Relaxed point defects in Ag2CdSnSe3S (Cm)

Each is one defect in a periodic cell, named by the atoms that it adds and removes. Nearby atoms may have rearranged, and its site needn't be the most stable one. Unless it was free, the lattice is the bulk crystal's, which may come from another functional.

Ge in place of one Cd atom (Ag12Cd5GeS6Se18Sn6, charge +2), relaxed in r2SCAN+rVV10:
48
Lattice="4.1094 8.3996 -6.1159 4.1803 8.3996 6.1154 8.2898 -8.3996 -0.0004" pbc="T T T"
S 8.195 4.23 -4.604
S 4.263 8.394 -4.464
Sn 6.195 4.201 -3.238
Cd 10.345 4.198 -3.19
Ge 6.164 8.399 -3.147
Sn 10.403 -0.011 -3.033
Sn 10.354 8.406 -3.041
Se 6.195 6.422 -1.724
Se 6.173 10.378 -1.72
Se 6.209 -2.126 -1.606
Se 10.374 -2.081 -1.577
Se 2.057 2.038 -1.622
Se 10.371 2.07 -1.587
Se 6.215 2.234 -1.605
Se 14.501 6.16 -1.596
Se 10.314 6.332 -1.589
Se 10.323 10.474 -1.579
Ag 8.301 -6.489 0.018
Ag 4.116 -2.196 -0.014
Ag 8.269 -1.954 0.003
Ag 8.281 1.944 0.01
Ag 4.108 2.168 -0.016
Ag 12.42 2.215 0.042
Ag 4.158 6.183 0.025
Ag 12.395 6.186 0
Ag 8.233 6.452 0.017
Ag 8.212 10.353 -0.015
Ag 12.418 10.644 0.001
Ag 8.302 14.906 -0.011
Se 8.342 12.629 1.341
Se 8.401 -4.216 1.37
Se 8.415 4.201 1.382
Se 4.237 8.393 1.427
Se 12.657 8.411 1.404
Se 4.031 -0.003 1.527
S 4.141 4.165 1.49
S 12.369 4.214 1.52
S 8.25 8.418 1.544
S 8.144 -0.004 1.55
Sn 2.154 4.196 2.887
Cd 6.272 4.209 2.935
Cd 14.491 4.181 2.936
Cd 10.424 8.431 2.935
Cd 10.335 -0.029 2.967
Sn 10.414 4.202 2.991
Sn 6.276 8.399 2.973
Se 10.396 2.142 4.523
Se 6.243 6.358 4.488

Ge in place of one Cd atom (Ag32Cd15GeS16Se48Sn16), relaxed in r2SCAN+rVV10:
128
Lattice="-16.5795 0 0.0009 0 -16.7993 0 -8.2189 -8.3996 12.2317" pbc="T T T"
Ag -0.048 -14.918 0.003
Ag -4.215 -14.588 0.031
Ag -12.495 -10.653 0.032
Ag -4.203 -10.685 0.004
Ag -8.36 -6.427 0.029
Ag -12.495 -6.197 0.02
Ag -4.235 -6.168 0.033
Ag -4.227 -2.257 0.008
Ag -8.272 -1.92 0.033
Ag -12.461 -14.654 0.103
Ag -8.373 -10.398 0.051
Ag -0.07 -10.348 0.057
Se -11.946 -16.935 1.232
Se -4.124 -16.815 1.424
Se -16.453 -12.625 1.374
Se -8.136 -12.643 1.398
Se -12.302 -8.408 1.432
Se -3.983 -8.414 1.381
Se -16.454 -4.225 1.362
Se -8.131 -4.175 1.41
S -12.46 -12.622 1.549
S -8.319 -8.395 1.548
S -16.812 -16.84 1.562
S -8.124 -16.787 1.6
S -4.181 -12.614 1.569
S -16.578 -8.395 1.608
S -12.433 -4.227 1.562
S -4.173 -4.193 1.566
Ge -14.47 -16.688 2.471
Cd -6.147 -8.373 2.927
Sn -14.437 -4.113 2.922
Sn -10.129 -16.814 2.959
Sn -2.152 -16.808 3.03
Sn -14.444 -12.613 2.953
Cd -10.291 -12.596 2.951
Sn -6.147 -12.592 3.007
Cd -2.019 -12.596 2.952
Sn -18.577 -8.392 2.995
Sn -10.275 -8.394 2.997
Cd -14.428 -8.335 3.032
Cd -10.276 -4.165 2.979
Sn -6.134 -4.185 3.011
Cd -2.011 -4.171 2.952
Cd -6.117 -16.768 3.149
Se -14.521 -18.68 4.23
Se -14.551 -14.796 4.331
Se -10.345 -18.817 4.535
Se -10.377 -14.773 4.48
Se -18.644 -14.746 4.527
Se -14.493 -10.587 4.505
Se -6.228 -10.524 4.496
Se -18.658 -10.437 4.513
Se -10.368 -10.44 4.512
Se -18.659 -6.339 4.503
Se -10.369 -6.344 4.51
Se -6.218 -6.24 4.517
Se -14.503 -6.105 4.523
Se -6.195 -18.987 4.596
Se -18.629 -18.847 4.554
Se -6.211 -14.57 4.617
Ag -16.445 -19.009 6.046
Ag -12.594 -18.657 5.989
Ag -12.555 -15.005 6
Ag -16.533 -14.643 6.106
Ag -8.325 -10.651 6.127
Ag -16.609 -10.647 6.12
Ag -4.196 -10.364 6.124
Ag -4.173 -6.503 6.125
Ag -8.335 -6.168 6.132
Ag -16.626 -6.144 6.13
Ag -8.338 -19.09 6.17
Ag -20.706 -18.823 6.201
Ag -20.703 -14.835 6.185
Ag -8.394 -14.57 6.153
Ag -12.464 -10.435 6.173
Ag -12.465 -6.377 6.156
Se -12.243 -12.72 7.442
Se -12.236 -20.885 7.459
Se -16.39 -16.824 7.545
Se -8.11 -16.807 7.518
Se -20.537 -12.574 7.545
Se -16.4 -8.386 7.485
Se -8.088 -8.398 7.524
Se -20.538 -21.056 7.557
S -16.552 -20.942 7.633
S -16.551 -12.642 7.61
S -12.417 -8.39 7.611
S -8.261 -21.027 7.714
S -20.715 -16.812 7.686
S -12.434 -16.819 7.697
S -8.28 -12.594 7.682
S -20.7 -8.419 7.709
Cd -14.387 -20.955 9.023
Cd -14.389 -12.607 9.005
Cd -10.271 -8.358 9.042
Cd -22.686 -20.993 9.126
Sn -18.502 -20.979 9.103
Sn -10.259 -20.965 9.097
Sn -22.687 -16.799 9.111
Cd -18.559 -16.781 9.086
Sn -14.392 -16.794 9.138
Cd -10.264 -16.774 9.075
Sn -18.493 -12.585 9.086
Sn -10.27 -12.605 9.078
Cd -6.125 -12.584 9.087
Sn -22.673 -8.394 9.129
Cd -18.529 -8.363 9.097
Sn -14.378 -8.386 9.056
Se -14.43 -23.13 10.562
Se -18.581 -23.004 10.649
Se -10.335 -23.012 10.62
Se -18.616 -18.941 10.634
Se -10.313 -18.931 10.635
Se -14.481 -18.841 10.649
Se -22.755 -14.752 10.63
Se -14.479 -14.728 10.625
Se -18.608 -14.619 10.626
Se -10.34 -14.622 10.638
Se -18.531 -10.551 10.622
Se -10.375 -10.541 10.574
Se -14.449 -10.443 10.558
Se -22.719 -23.165 10.679
Se -22.765 -18.823 10.657
Se -22.788 -10.432 10.662
Ag -20.686 -10.799 12.135
Ag -16.507 -23.315 12.209
Ag -8.283 -14.916 12.222
Ag -8.351 -10.386 12.228

Ge in place of one Cd atom (Ag32Cd15GeS16Se48Sn16, charge +1, atomic moments summing to 0.7 μB), relaxed in r2SCAN+rVV10:
128
Lattice="-16.5795 0 0.0009 0 -16.7993 0 -8.2189 -8.3996 12.2317" pbc="T T T"
Ag -8.336 -14.857 0.006
Ag -4.195 -14.574 0.001
Ag -12.491 -10.664 0.033
Ag -4.192 -10.673 0.032
Ag -8.351 -10.368 0.031
Ag -0.071 -10.37 0.031
Ag -8.348 -6.46 0.007
Ag -0.06 -6.467 0.019
Ag -12.504 -6.173 0.041
Ag -4.202 -6.163 0.043
Ag -8.34 -1.969 0.029
Se -12.309 -16.827 1.424
Se -3.94 -16.811 1.377
Se -16.446 -12.647 1.361
Se -8.14 -12.609 1.398
Se -12.304 -8.407 1.42
Se -3.984 -8.408 1.397
Se -16.449 -4.169 1.358
Se -8.137 -4.204 1.396
S -12.453 -12.646 1.538
S -12.45 -4.165 1.538
S -16.535 -16.814 1.639
S -8.314 -16.796 1.559
S -4.169 -12.623 1.561
S -16.578 -8.404 1.58
S -8.313 -8.398 1.561
S -4.166 -4.187 1.562
Ge -14.466 -16.776 2.906
Cd -6.122 -16.788 2.912
Sn -14.438 -12.604 2.927
Cd -2.01 -12.582 2.941
Cd -6.145 -8.386 2.949
Sn -14.437 -4.176 2.92
Cd -10.287 -4.193 2.95
Cd -2.009 -4.197 2.946
Sn -10.251 -16.8 3.025
Cd -10.293 -12.588 2.951
Sn -6.139 -12.6 2.992
Sn -18.564 -8.399 2.988
Cd -14.436 -8.382 3.013
Sn -10.28 -8.398 2.988
Sn -6.137 -4.192 2.991
Sn -18.595 -16.8 3.057
Se -14.533 -18.828 4.422
Se -14.534 -14.732 4.45
Se -18.626 -18.857 4.544
Se -6.201 -18.931 4.493
Se -10.388 -18.845 4.528
Se -18.622 -14.732 4.529
Se -10.39 -14.745 4.516
Se -6.21 -14.652 4.504
Se -14.493 -10.609 4.512
Se -6.209 -10.55 4.5
Se -18.638 -10.44 4.512
Se -10.367 -10.438 4.512
Se -18.638 -6.348 4.502
Se -10.367 -6.348 4.501
Se -14.516 -6.159 4.52
Se -6.222 -6.231 4.512
Ag -8.309 -19.055 6.097
Ag -12.529 -18.779 6.135
Ag -4.18 -18.78 6.144
Ag -12.509 -14.849 6.135
Ag -4.17 -14.847 6.122
Ag -8.326 -14.584 6.113
Ag -16.602 -10.665 6.129
Ag -8.312 -10.672 6.109
Ag -4.173 -10.372 6.122
Ag -12.465 -6.467 6.114
Ag -4.171 -6.462 6.101
Ag -8.332 -6.168 6.131
Ag -16.585 -19.037 6.178
Ag -16.598 -14.589 6.187
Ag -12.456 -10.362 6.15
Ag -16.624 -6.176 6.152
Se -20.531 -21.013 7.508
Se -12.249 -21.005 7.512
Se -8.101 -16.809 7.509
Se -20.528 -12.601 7.506
Se -12.253 -12.607 7.515
Se -16.377 -8.41 7.501
Se -8.107 -8.41 7.483
Se -16.388 -16.805 7.56
S -16.556 -21.003 7.685
S -8.274 -20.991 7.66
S -20.713 -16.798 7.673
S -12.43 -16.805 7.679
S -16.556 -12.603 7.682
S -8.277 -12.615 7.657
S -20.699 -8.4 7.65
S -12.418 -8.393 7.672
Cd -6.115 -12.62 9.042
Cd -18.544 -8.38 9.045
Sn -18.539 -20.983 9.11
Cd -14.396 -20.982 9.085
Sn -10.232 -20.978 9.102
Cd -6.115 -20.961 9.052
Sn -22.681 -16.798 9.107
Cd -18.571 -16.784 9.093
Sn -14.375 -16.797 9.142
Cd -10.254 -16.784 9.063
Sn -18.536 -12.596 9.109
Cd -14.401 -12.593 9.084
Sn -10.233 -12.608 9.101
Sn -14.385 -8.395 9.104
Cd -10.249 -8.38 9.056
Sn -6.098 -8.395 9.058
Se -22.74 -23.151 10.582
Se -14.457 -23.151 10.625
Se -18.596 -23.038 10.623
Se -10.297 -23.029 10.629
Se -18.613 -18.948 10.64
Se -10.321 -18.94 10.626
Se -22.754 -18.833 10.64
Se -22.754 -14.752 10.628
Se -14.453 -14.745 10.644
Se -18.621 -14.625 10.647
Se -10.322 -14.638 10.637
Se -18.583 -10.531 10.615
Se -10.307 -10.544 10.611
Se -22.75 -10.437 10.583
Se -14.464 -10.431 10.633
Se -14.458 -18.839 10.656
Ag -8.222 -23.35 12.211
Ag -20.713 -23.019 12.219
Ag -12.412 -10.668 12.217
Ag -20.707 -10.646 12.175
Ag -8.242 -10.304 12.209
